Relaxed structures from a DFT study of a Si dangling bond (backed by two Si and one Ge, a model of the Pb1 centre) near the interface of SiO2 on Si0.75Ge0.25(001) strained to Si

They can include metastable forms and reference structures, such as a clean host or a free molecule. Learned potentials proposed many of the starting structures, and made any amorphous part.

A reaction's end (FGe20H7O69Si113), relaxed in r2SCAN:
210
Lattice="10.8886 0 0 0 10.8886 0 0.5327 0.1803 30.2467" pbc="T T T"
O 2.817 8.21 0.144
O 8.332 2.72 0.245
Si 4.413 4.12 0.643
Si 1.66 7.114 0.588
Si 3.939 9.332 0.619
Si 1.286 1.302 0.713
Si 7.457 7.391 0.75
Si 9.149 9.114 0.739
Si 7.257 1.576 0.763
Si 9.445 3.792 0.83
Si 2.816 5.426 1.837
Si 5.585 8.216 1.93
Si 2.831 0.053 1.962
Si 8.324 5.537 1.958
Si 0.101 8.215 1.96
Si 5.691 2.777 2.057
Si 8.299 10.859 2.089
Si 0.051 2.627 2.176
Si 4.208 6.787 3.247
Si 4.218 1.413 3.32
Si 1.506 4.088 3.313
Si 1.474 9.567 3.334
Si 7.006 4.164 3.392
Si 9.703 6.817 3.367
Si 6.855 9.562 3.398
Si 9.618 1.289 3.511
Si 2.874 8.183 4.641
Si 2.878 2.772 4.701
Ge 5.536 5.459 4.733
Si 8.299 8.198 4.699
Ge 5.511 0.031 4.78
Si 8.315 2.766 4.77
Ge 0.142 5.424 4.752
Ge 0.129 10.832 4.832
Ge 1.522 1.408 6.141
Si 4.193 4.09 6.145
Ge 1.539 6.848 6.117
Ge 6.947 6.851 6.134
Si 4.156 9.509 6.128
Ge 6.932 1.421 6.163
Si 9.664 4.069 6.168
Si 9.611 9.488 6.179
Si 11.015 2.736 7.546
Si 5.548 2.767 7.536
Si 8.304 5.437 7.508
Si 2.869 5.458 7.527
Si 5.543 8.204 7.515
Si 11.005 8.163 7.518
Si 2.846 10.882 7.518
Si 8.292 10.896 7.532
Si 4.186 1.389 8.857
Si 9.637 1.38 8.903
Si 1.512 4.082 8.879
Si 6.948 4.093 8.887
Si 4.203 6.841 8.896
Si 9.653 6.796 8.866
Si 1.476 9.525 8.873
Si 6.915 9.545 8.88
Si 2.878 2.747 10.25
Si 8.294 8.166 10.197
Si 8.297 2.754 10.278
Ge 5.569 5.447 10.276
Ge 11.004 5.413 10.262
Si 2.847 8.211 10.26
Ge 5.524 10.918 10.258
Ge 10.992 10.868 10.281
Si 9.592 9.474 11.622
Ge 1.53 1.382 11.661
Ge 6.891 1.423 11.691
Si 4.209 4.075 11.673
Si 9.653 4.069 11.69
Ge 1.512 6.807 11.665
Ge 6.974 6.841 11.677
Si 4.159 9.577 11.67
Si 11.034 2.72 13.034
Si 10.933 8.121 12.997
Si 5.55 8.242 12.978
Si 8.222 10.818 12.965
Si 5.522 2.789 13.138
Si 2.908 5.44 13.054
Si 8.331 5.441 13.074
Si 2.851 10.918 13.12
Si 9.613 1.268 14.229
Si 1.414 9.451 14.31
Si 1.543 4.069 14.389
Si 4.272 6.889 14.358
Si 6.866 9.537 14.411
Si 4.172 1.432 14.547
Si 6.966 4.14 14.466
Si 9.641 6.81 14.478
Si 8.35 2.632 15.632
Si 10.893 10.753 15.61
Si 2.801 8.163 15.673
Ge 11.071 5.416 15.803
Ge 5.779 5.739 15.83
Si 8.256 8.223 15.78
Si 3.012 2.994 15.925
Ge 5.563 10.924 15.891
O 1.042 0.88 16.365
Si 10.029 3.601 16.911
Si 7.284 1.177 17.123
Si 4.202 4.622 17.066
Si 1.804 6.588 17.095
Si 3.952 9.605 17.081
Si 9.384 9.754 17.087
O 2.304 2.654 17.418
Si 0.793 2.048 17.467
Ge 6.945 7.187 17.496
O 3.046 5.658 17.615
O 8.35 10.919 17.634
H 3.023 10.526 17.794
H 9.453 3.952 18.216
O 5 4.002 18.343
O 6.797 2.041 18.421
O 1.091 7.292 18.385
O 9.904 8.948 18.43
Si 5.329 8.562 18.609
O 11.219 1.317 18.831
Si 6.295 3.419 19.103
F 0.876 4.515 19.101
O 7.52 4.492 19.184
O 9.643 6.351 19.196
Si 10.621 7.685 19.15
H 10.988 4.964 19.367
Si 8.018 6.035 19.381
O 5.911 9.853 19.467
O 4.738 7.523 19.745
Si 10.896 1.232 20.404
O 5.813 3.104 20.596
O 9.293 1.132 20.709
O 11.026 8.11 20.653
O 0.673 10.739 20.949
O 4.631 0.79 21.041
O 7.784 6.367 20.968
Si 5.607 10.397 20.97
O 0.602 2.541 21.104
O 3.225 2.966 21.245
Si 4.539 7.649 21.354
Si 4.69 2.351 21.472
Si 10.914 9.41 21.611
O 7.01 10.853 21.609
O 3.024 7.209 21.709
Si 8.572 0.214 21.846
O 1.536 4.921 21.784
O 4.876 9.185 21.772
Si 1.775 3.303 21.896
O 9.332 9.672 21.87
O 5.532 6.676 22.169
Si 7.03 6.132 22.396
Si 2.341 6.051 22.611
O 7.006 4.568 22.842
O 5.205 2.56 22.997
O 0.782 9.14 23.002
O 8.755 0.935 23.272
O 1.648 2.751 23.407
O 3.521 5.248 23.371
O 7.705 6.986 23.597
O 1.404 6.712 23.742
Si 6.228 3.518 23.816
H 2.109 3.198 24.123
Si 0.676 8.073 24.208
O 10.032 7.726 24.494
O 7.238 2.572 24.644
Si 8.111 1.212 24.719
O 5.394 4.38 24.908
Si 3.967 5.127 24.909
Si 8.583 7.227 24.937
O 7.195 10.819 25.153
O 1.342 8.68 25.529
O 2.798 4.212 25.573
O 4.078 6.585 25.576
O 9.343 1.45 25.739
O 8.703 5.82 25.746
O 7.968 8.383 25.901
O 5.448 8.851 25.962
H 2.854 10.627 26.103
Si 6.896 9.574 26.156
O 0.768 2.719 26.397
Si 4.555 7.684 26.667
Si 2.156 9.473 26.677
Si 10.165 2.254 26.867
Si 2.048 3.586 26.862
O 9.352 3.621 27.21
Si 8.965 5.199 27.22
O 3.25 8.418 27.287
O 3.115 2.627 27.602
O 5.275 4.184 27.661
O 6.943 10.203 27.656
O 1.642 4.813 27.82
O 5.412 6.865 27.785
O 1.117 9.996 27.803
O 10.183 6.044 27.908
O 5.387 1.473 27.962
O 10.352 1.212 28.101
O 7.604 5.37 28.068
Si 4.575 2.838 28.259
Si 6.022 5.468 28.342
Si 6.162 0.256 28.716
Si 0.579 5.558 28.779
Si 11.025 10.797 28.807
O 9.918 9.768 29.407
O 1.37 6.768 29.503
O 5.101 10.22 29.523
H 7.71 7.339 29.561
O 7.223 0.955 29.705
O 4.437 3.124 29.849
O 10.915 4.481 29.842
O 5.771 5.381 29.948
H 2.344 2.426 29.971
O 0.944 0.376 30.123

A reaction's end (FGe20H7O69Si113), relaxed in r2SCAN:
210
Lattice="10.8886 0 0 0 10.8886 0 0.5327 0.1803 30.2467" pbc="T T T"
O 2.813 8.209 0.147
O 8.323 2.721 0.24
Si 4.412 4.112 0.633
Si 1.657 7.11 0.584
Si 3.935 9.329 0.623
Si 1.286 1.291 0.705
Si 7.451 7.39 0.749
Si 9.145 9.112 0.74
Si 7.253 1.572 0.757
Si 9.438 3.793 0.825
Si 2.816 5.423 1.829
Si 5.58 8.215 1.932
Si 2.831 0.054 1.964
Si 8.318 5.537 1.957
Si 0.097 8.212 1.957
Si 5.686 2.774 2.052
Si 8.296 10.86 2.088
Si 0.046 2.623 2.164
Si 4.201 6.788 3.245
Si 4.214 1.416 3.32
Si 1.5 4.086 3.303
Si 1.468 9.569 3.331
Si 6.998 4.166 3.389
Si 9.697 6.819 3.365
Si 6.85 9.565 3.396
Si 9.613 1.295 3.509
Si 2.867 8.188 4.639
Si 2.873 2.776 4.698
Ge 0.138 5.426 4.744
Ge 5.529 5.463 4.732
Si 8.294 8.203 4.698
Ge 5.507 0.035 4.779
Si 8.31 2.774 4.77
Ge 0.123 10.837 4.829
Ge 1.516 1.414 6.138
Si 4.184 4.097 6.144
Ge 1.528 6.853 6.113
Ge 6.938 6.859 6.132
Si 4.149 9.517 6.127
Ge 6.924 1.429 6.161
Si 9.66 4.081 6.167
Si 9.603 9.497 6.177
Si 11.01 2.745 7.543
Si 5.542 2.776 7.535
Si 2.859 5.468 7.524
Si 8.299 5.453 7.508
Si 5.537 8.214 7.514
Si 10.997 8.173 7.515
Si 2.841 10.893 7.519
Si 8.283 10.907 7.531
Si 4.178 1.404 8.861
Si 9.628 1.394 8.898
Si 1.504 4.093 8.879
Si 6.945 4.103 8.881
Si 9.641 6.82 8.871
Si 4.193 6.852 8.891
Si 1.469 9.534 8.87
Si 6.904 9.56 8.881
Si 8.284 8.197 10.21
Si 2.872 2.765 10.256
Si 8.293 2.769 10.279
Ge 10.989 5.426 10.255
Ge 5.564 5.459 10.263
Si 2.84 8.222 10.26
Ge 5.516 10.935 10.263
Ge 10.982 10.882 10.271
Si 9.582 9.515 11.637
Ge 1.51 1.398 11.652
Ge 6.888 1.44 11.695
Si 4.217 4.094 11.674
Si 9.639 4.094 11.695
Ge 1.498 6.813 11.654
Ge 6.956 6.856 11.668
Si 4.147 9.594 11.671
Si 11.027 2.746 13.031
Si 2.908 5.459 13.042
Si 10.917 8.128 12.98
Si 5.544 8.258 12.974
Si 8.226 10.871 13.002
Si 5.531 2.809 13.147
Si 8.303 5.462 13.077
Si 2.824 10.934 13.11
Si 9.596 1.36 14.284
Si 1.378 9.466 14.291
Si 1.568 4.066 14.376
Si 4.241 6.924 14.352
Si 6.874 9.539 14.406
Si 4.163 1.443 14.524
Si 6.954 4.174 14.501
Si 9.615 6.835 14.467
Si 10.861 10.776 15.589
Ge 11.084 5.439 15.728
Si 2.778 8.21 15.672
Si 8.356 2.733 15.751
Ge 5.722 5.769 15.827
Si 8.252 8.242 15.812
Ge 5.54 10.917 15.846
Si 3.037 2.993 15.935
O 1.106 0.828 16.319
Si 10.184 3.633 16.947
Si 7.196 1.203 17.097
Si 4.15 4.664 17.088
Si 1.752 6.63 17.058
Si 3.939 9.638 17.09
Si 9.357 9.817 17.106
O 2.361 2.594 17.437
Si 0.866 1.953 17.457
Ge 6.893 7.19 17.474
O 2.947 5.657 17.612
O 8.272 10.954 17.627
H 3.026 10.573 17.8
O 6.528 2.042 18.331
O 1.013 7.292 18.343
O 4.909 4.118 18.42
F 10.074 4.226 18.448
O 9.956 9.096 18.456
Si 5.315 8.573 18.606
O 0.397 1.188 18.804
H 8.943 1.938 18.795
H 8.897 2.649 18.97
O 7.502 4.475 19.039
Si 6.226 3.454 19.07
Si 10.585 7.759 19.146
O 9.498 6.563 19.167
Si 7.965 6.029 19.334
O 5.948 9.843 19.453
O 4.725 7.543 19.753
Si 11.002 1.192 20.398
O 5.865 3.142 20.6
O 11.077 8.143 20.639
O 9.426 1.089 20.798
O 0.718 2.571 20.939
O 7.712 6.264 20.934
O 4.729 0.794 21.029
Si 5.685 10.388 20.962
O 0.796 10.737 21.01
O 3.298 2.953 21.263
Si 4.559 7.668 21.367
Si 4.766 2.348 21.477
Si 11.01 9.404 21.646
O 7.109 10.806 21.576
O 1.621 4.944 21.653
O 3.04 7.262 21.745
Si 1.825 3.328 21.824
O 4.944 9.193 21.779
Si 8.653 0.185 21.9
O 9.437 9.662 21.963
O 5.523 6.666 22.183
Si 7.017 6.101 22.392
Si 2.356 6.052 22.573
O 7.01 4.555 22.888
O 5.266 2.521 23.009
O 0.881 9.097 23.028
O 8.746 0.943 23.313
O 1.575 2.809 23.33
O 3.517 5.235 23.353
O 7.719 6.977 23.564
O 1.368 6.635 23.707
Si 6.238 3.503 23.856
H 2.017 3.234 24.073
Si 0.692 8.013 24.209
O 10.033 7.724 24.469
O 7.245 2.575 24.711
Si 8.102 1.204 24.76
O 5.364 4.357 24.919
Si 3.945 5.116 24.896
Si 8.586 7.218 24.911
O 7.177 10.812 25.168
O 2.767 4.208 25.552
O 4.058 6.573 25.571
O 1.351 8.563 25.559
O 8.708 5.813 25.729
O 9.336 1.416 25.783
O 7.965 8.371 25.878
O 5.444 8.828 25.956
H 2.816 10.572 26.054
Si 6.89 9.553 26.156
O 0.768 2.7 26.392
Si 4.551 7.664 26.664
Si 2.145 9.424 26.673
Si 10.169 2.243 26.884
Si 2.046 3.574 26.852
O 9.362 3.618 27.207
Si 8.973 5.197 27.204
O 3.261 8.406 27.305
O 3.127 2.621 27.578
O 5.299 4.162 27.657
O 6.938 10.173 27.661
O 1.643 4.793 27.823
O 5.413 6.842 27.773
O 1.104 9.974 27.787
O 10.195 6.044 27.886
O 5.388 1.455 27.959
O 10.373 1.217 28.129
O 7.617 5.371 28.059
Si 4.581 2.825 28.249
Si 6.035 5.452 28.335
Si 6.163 0.239 28.715
Si 0.58 5.554 28.77
Si 11.034 10.781 28.808
O 9.917 9.763 29.408
O 1.374 6.763 29.494
O 5.1 10.214 29.529
H 7.702 7.341 29.56
O 7.227 0.945 29.699
O 4.431 3.117 29.838
O 10.901 4.488 29.836
O 5.78 5.367 29.94
H 2.333 2.415 29.956
O 0.971 0.339 30.12

A reaction's end (FGe20H7O69Si113), relaxed in r2SCAN:
210
Lattice="10.8886 0 0 0 10.8886 0 0.5327 0.1803 30.2467" pbc="T T T"
O 2.818 8.202 0.148
O 8.33 2.713 0.244
Si 4.406 4.119 0.635
Si 1.66 7.106 0.591
Si 3.94 9.324 0.622
Si 1.283 1.287 0.705
Si 9.146 9.107 0.744
Si 7.253 1.568 0.756
Si 9.443 3.784 0.833
Si 7.456 7.382 0.756
Si 2.816 5.42 1.842
Si 5.584 8.209 1.937
Si 2.829 0.045 1.963
Si 5.686 2.772 2.049
Si 8.323 5.529 1.964
Si 0.1 8.207 1.963
Si 8.295 10.854 2.09
Si 0.05 2.615 2.174
Si 4.218 1.408 3.32
Si 1.504 4.077 3.314
Si 4.207 6.781 3.254
Si 1.474 9.559 3.338
Si 7.003 4.154 3.393
Si 9.704 6.81 3.372
Si 6.855 9.556 3.403
Si 9.616 1.283 3.514
Si 2.874 8.178 4.648
Si 2.88 2.765 4.705
Ge 5.537 5.452 4.738
Si 8.3 8.192 4.705
Si 8.315 2.761 4.776
Ge 0.144 5.416 4.756
Ge 0.128 10.826 4.835
Ge 5.511 10.916 4.784
Ge 1.524 1.401 6.145
Ge 1.54 6.84 6.125
Ge 6.948 6.845 6.14
Si 4.158 9.505 6.136
Ge 6.934 1.415 6.171
Si 4.194 4.083 6.151
Si 9.666 4.064 6.175
Si 9.614 9.482 6.185
Si 5.551 2.762 7.545
Si 8.307 5.435 7.517
Si 2.873 5.452 7.536
Si 5.548 8.199 7.523
Si 11.008 8.159 7.527
Si 2.848 10.879 7.527
Si 8.296 10.891 7.541
Si 11.02 2.73 7.553
Si 4.189 1.386 8.868
Si 9.642 1.374 8.912
Si 1.518 4.075 8.89
Si 6.952 4.089 8.895
Si 4.209 6.835 8.906
Si 9.655 6.796 8.878
Si 1.481 9.52 8.883
Si 6.92 9.54 8.891
Si 8.299 8.168 10.218
Si 2.886 2.744 10.267
Si 8.303 2.751 10.287
Ge 5.577 5.444 10.288
Ge 11.007 5.409 10.268
Si 2.854 8.206 10.27
Ge 5.529 10.915 10.267
Ge 10.998 10.864 10.293
Si 9.599 9.478 11.646
Ge 1.537 1.376 11.677
Ge 6.897 1.421 11.7
Si 4.223 4.073 11.692
Si 9.658 4.069 11.7
Ge 1.516 6.799 11.67
Ge 6.98 6.837 11.695
Si 4.169 9.572 11.679
Si 11.04 2.723 13.044
Si 10.94 8.109 13.008
Si 5.559 8.242 12.996
Si 8.229 10.83 12.988
Si 2.915 5.44 13.064
Si 8.338 5.436 13.095
Si 2.862 10.909 13.132
Si 5.542 2.786 13.159
Si 9.612 1.295 14.255
Si 1.423 9.438 14.316
Si 1.554 4.064 14.4
Si 4.271 6.892 14.371
Si 6.882 9.534 14.429
Si 6.98 4.14 14.503
Si 9.649 6.805 14.5
Si 4.19 1.421 14.557
Si 10.9 10.755 15.591
Si 8.376 2.657 15.706
Si 2.809 8.165 15.701
Ge 11.093 5.413 15.817
Ge 5.776 5.749 15.839
Si 8.269 8.222 15.805
Si 3.031 2.984 15.927
Ge 5.581 10.92 15.91
O 1.074 0.879 16.324
Si 10.08 3.62 16.988
Si 4.212 4.609 17.071
Si 1.817 6.579 17.119
Si 3.963 9.611 17.102
Si 9.419 9.757 17.094
Si 7.302 1.166 17.157
Si 0.825 2.018 17.448
O 2.329 2.639 17.432
Ge 6.948 7.176 17.501
O 3.031 5.609 17.645
O 8.379 10.914 17.654
H 3.033 10.535 17.81
O 5.014 3.968 18.333
H 9.658 3.991 18.353
O 1.105 7.216 18.436
O 10.005 8.981 18.419
O 6.809 2.012 18.464
Si 5.348 8.556 18.614
O 0.373 1.25 18.803
Si 6.32 3.418 19.103
O 7.54 4.489 19.128
O 9.59 6.439 19.205
Si 10.638 7.684 19.172
Si 8.012 6.033 19.387
O 5.958 9.847 19.453
O 4.756 7.536 19.769
Si 10.929 1.24 20.373
O 5.835 3.144 20.605
O 9.337 1.177 20.708
O 11.068 8.159 20.658
O 7.669 6.391 20.94
Si 5.647 10.418 20.942
O 4.664 0.806 20.98
O 0.605 2.647 20.965
O 0.722 10.801 21.007
O 3.236 2.944 21.194
H 10.141 3.719 21.245
Si 4.713 2.355 21.445
Si 4.555 7.691 21.376
F 9.447 4.312 21.454
O 1.605 4.969 21.64
Si 10.947 9.447 21.625
O 7.042 10.899 21.577
O 3.028 7.284 21.724
Si 8.598 0.256 21.839
Si 1.806 3.357 21.815
O 4.912 9.227 21.769
O 9.363 9.719 21.858
O 5.503 6.718 22.237
Si 7.001 6.136 22.4
Si 2.333 6.088 22.559
O 6.938 4.582 22.859
O 5.178 2.545 22.985
O 0.79 9.168 23.026
O 8.756 0.971 23.271
O 1.574 2.819 23.314
O 3.478 5.257 23.348
O 7.722 6.978 23.584
O 1.34 6.695 23.67
Si 6.185 3.514 23.818
H 2.01 3.24 24.063
Si 0.667 8.065 24.197
O 10.023 7.755 24.507
O 7.198 2.567 24.646
Si 8.088 1.219 24.714
O 5.327 4.353 24.908
Si 3.917 5.127 24.889
Si 8.579 7.225 24.932
O 7.186 10.809 25.129
O 2.735 4.216 25.539
O 1.372 8.617 25.523
O 4.04 6.581 25.569
O 9.309 1.453 25.747
O 8.711 5.821 25.746
O 7.946 8.373 25.896
O 5.431 8.842 25.941
Si 6.878 9.568 26.138
H 2.828 10.61 26.086
O 0.751 2.701 26.388
Si 4.542 7.676 26.654
Si 2.147 9.45 26.669
Si 2.026 3.58 26.845
Si 10.147 2.248 26.871
O 9.351 3.623 27.219
Si 8.963 5.202 27.221
O 3.252 8.418 27.298
O 3.111 2.634 27.574
O 6.922 10.203 27.636
O 5.279 4.175 27.654
O 1.624 4.801 27.813
O 5.406 6.856 27.763
O 1.09 9.974 27.78
O 10.177 6.046 27.918
O 5.369 1.466 27.966
O 10.341 1.201 28.1
O 7.6 5.372 28.065
Si 4.564 2.838 28.249
Si 6.018 5.464 28.333
Si 6.153 0.25 28.711
Si 0.574 5.552 28.782
Si 11.017 10.783 28.798
O 9.912 9.759 29.41
O 1.376 6.756 29.503
O 5.104 10.21 29.528
H 7.708 7.331 29.567
O 7.223 0.95 29.693
O 4.418 3.131 29.838
O 10.912 4.477 29.846
O 5.76 5.382 29.939
H 2.34 2.416 29.967
O 0.955 0.358 30.104

A reaction's end (FGe20H7O69Si113), relaxed in r2SCAN:
210
Lattice="10.8886 0 0 0 10.8886 0 0.5327 0.1803 30.2467" pbc="T T T"
O 2.816 8.211 0.142
O 8.331 2.721 0.243
Si 4.413 4.123 0.64
Si 1.658 7.116 0.585
Si 3.939 9.333 0.614
Si 1.283 1.305 0.71
Si 9.149 9.116 0.739
Si 7.256 1.577 0.759
Si 9.444 3.794 0.829
Si 7.456 7.393 0.75
Si 2.815 5.428 1.835
Si 5.583 8.219 1.93
Si 2.83 0.055 1.957
Si 8.323 5.539 1.958
Si 0.1 8.216 1.96
Si 5.691 2.78 2.054
Si 8.298 10.862 2.089
Si 0.049 2.629 2.176
Si 4.206 6.79 3.247
Si 4.217 1.416 3.317
Si 1.504 4.09 3.313
Si 1.474 9.569 3.332
Si 7.005 4.166 3.392
Si 9.702 6.82 3.367
Si 6.853 9.565 3.398
Si 9.617 1.292 3.513
Si 2.872 8.186 4.642
Si 2.878 2.774 4.7
Ge 5.535 5.461 4.733
Si 8.297 8.201 4.699
Ge 5.509 0.035 4.78
Si 8.314 2.77 4.773
Ge 0.14 5.426 4.753
Ge 0.128 10.834 4.831
Ge 1.523 1.409 6.14
Si 4.191 4.093 6.145
Ge 1.536 6.851 6.119
Ge 6.945 6.854 6.135
Si 4.154 9.513 6.13
Ge 6.93 1.425 6.165
Si 9.663 4.073 6.172
Si 9.61 9.491 6.178
Si 11.016 2.737 7.546
Si 5.546 2.771 7.539
Si 8.3 5.444 7.512
Si 2.868 5.461 7.527
Si 5.542 8.207 7.517
Si 11.002 8.167 7.52
Si 2.845 10.886 7.523
Si 8.291 10.899 7.533
Si 4.186 1.394 8.863
Si 9.637 1.382 8.903
Si 1.512 4.083 8.879
Si 6.943 4.098 8.891
Si 4.202 6.843 8.897
Si 9.649 6.805 8.871
Si 1.474 9.527 8.877
Si 6.913 9.549 8.882
Si 8.29 8.177 10.207
Si 2.878 2.753 10.257
Si 8.298 2.759 10.276
Ge 11.001 5.413 10.258
Ge 5.564 5.452 10.284
Si 2.845 8.211 10.262
Ge 5.526 10.922 10.263
Ge 10.989 10.87 10.286
Si 9.589 9.483 11.638
Ge 1.527 1.386 11.662
Ge 6.899 1.428 11.692
Si 4.207 4.08 11.687
Si 9.648 4.077 11.691
Ge 1.508 6.8 11.661
Ge 6.971 6.847 11.684
Si 4.16 9.577 11.668
Si 11.029 2.728 13.032
Si 10.925 8.103 12.993
Si 5.55 8.249 12.987
Si 8.228 10.839 12.989
Si 5.538 2.795 13.14
Si 2.897 5.444 13.068
Si 8.328 5.446 13.082
Si 2.849 10.916 13.113
Si 9.618 1.302 14.261
Si 1.404 9.441 14.285
Si 1.525 4.065 14.403
Si 4.264 6.898 14.364
Si 6.868 9.546 14.42
Si 4.187 1.427 14.527
Si 6.968 4.153 14.487
Si 9.631 6.81 14.496
Si 10.895 10.741 15.59
Si 8.355 2.666 15.688
Si 2.795 8.183 15.672
Ge 11.055 5.413 15.833
Ge 5.775 5.758 15.837
Si 8.253 8.236 15.795
Si 3.034 2.985 15.891
Ge 5.564 10.931 15.899
O 1.121 0.794 16.342
Si 10.113 3.545 16.952
Si 4.193 4.62 17.043
Si 7.279 1.182 17.147
Si 1.798 6.606 17.087
Si 3.938 9.625 17.086
Si 9.395 9.769 17.092
Si 0.878 1.96 17.437
O 2.378 2.588 17.399
Ge 6.927 7.207 17.493
O 3.028 5.647 17.595
O 8.356 10.931 17.642
H 3.017 10.543 17.807
O 4.934 3.952 18.327
O 6.775 2.04 18.439
O 1.092 7.265 18.397
O 9.971 8.996 18.422
F 9.7 3.798 18.492
Si 5.313 8.571 18.602
O 0.382 1.274 18.811
H 1.582 4.411 19.024
Si 6.249 3.425 19.096
O 7.418 4.543 19.132
O 9.576 6.433 19.138
Si 10.616 7.687 19.146
H 0.893 4.471 19.292
Si 7.995 6.049 19.364
O 5.905 9.858 19.458
O 4.724 7.53 19.737
Si 10.91 1.223 20.382
O 5.785 3.122 20.597
O 9.308 1.122 20.682
O 11.027 8.111 20.65
O 4.634 0.787 21.043
O 7.78 6.352 20.962
Si 5.612 10.397 20.965
O 0.685 10.742 20.958
O 0.609 2.55 21.058
O 3.214 2.951 21.27
Si 4.539 7.649 21.349
Si 4.685 2.346 21.482
Si 10.922 9.409 21.61
O 7.021 10.854 21.59
O 3.024 7.212 21.709
Si 8.582 0.219 21.83
O 1.54 4.92 21.77
O 4.888 9.182 21.769
Si 1.758 3.301 21.896
O 9.342 9.678 21.873
O 5.528 6.667 22.157
Si 7.027 6.122 22.387
Si 2.34 6.049 22.604
O 7.002 4.561 22.843
O 5.209 2.547 23.004
O 0.788 9.134 23.002
O 8.751 0.955 23.252
O 1.59 2.756 23.404
O 3.518 5.242 23.365
O 7.694 6.979 23.593
O 1.403 6.704 23.739
Si 6.227 3.514 23.82
H 2.051 3.198 24.125
Si 0.672 8.064 24.203
O 10.026 7.716 24.478
Si 8.116 1.213 24.706
O 7.238 2.571 24.652
O 5.389 4.375 24.908
Si 3.963 5.123 24.903
Si 8.578 7.221 24.927
O 7.207 10.814 25.139
O 1.329 8.664 25.533
O 2.792 4.212 25.569
O 4.077 6.584 25.569
O 9.351 1.447 25.724
O 8.701 5.816 25.741
O 7.969 8.379 25.895
O 5.45 8.851 25.953
Si 6.899 9.573 26.145
H 2.839 10.62 26.085
O 0.769 2.719 26.397
Si 4.556 7.683 26.658
Si 2.15 9.465 26.67
Si 10.164 2.251 26.859
Si 2.049 3.586 26.861
O 9.349 3.616 27.204
Si 8.963 5.195 27.214
O 3.252 8.418 27.279
O 3.116 2.627 27.6
O 6.944 10.206 27.644
O 5.276 4.183 27.659
O 1.643 4.812 27.822
O 5.413 6.865 27.777
O 1.118 9.993 27.803
O 10.183 6.04 27.903
O 5.387 1.473 27.962
O 10.348 1.207 28.093
O 7.604 5.369 28.066
Si 4.575 2.839 28.257
Si 6.023 5.469 28.337
Si 6.164 0.254 28.71
Si 0.578 5.558 28.777
Si 11.024 10.796 28.803
O 9.918 9.768 29.407
O 1.367 6.769 29.501
O 5.106 10.216 29.519
H 7.709 7.34 29.561
O 7.225 0.953 29.701
O 4.437 3.125 29.847
O 10.913 4.483 29.841
O 5.768 5.385 29.944
H 2.342 2.434 29.973
O 0.942 0.381 30.117
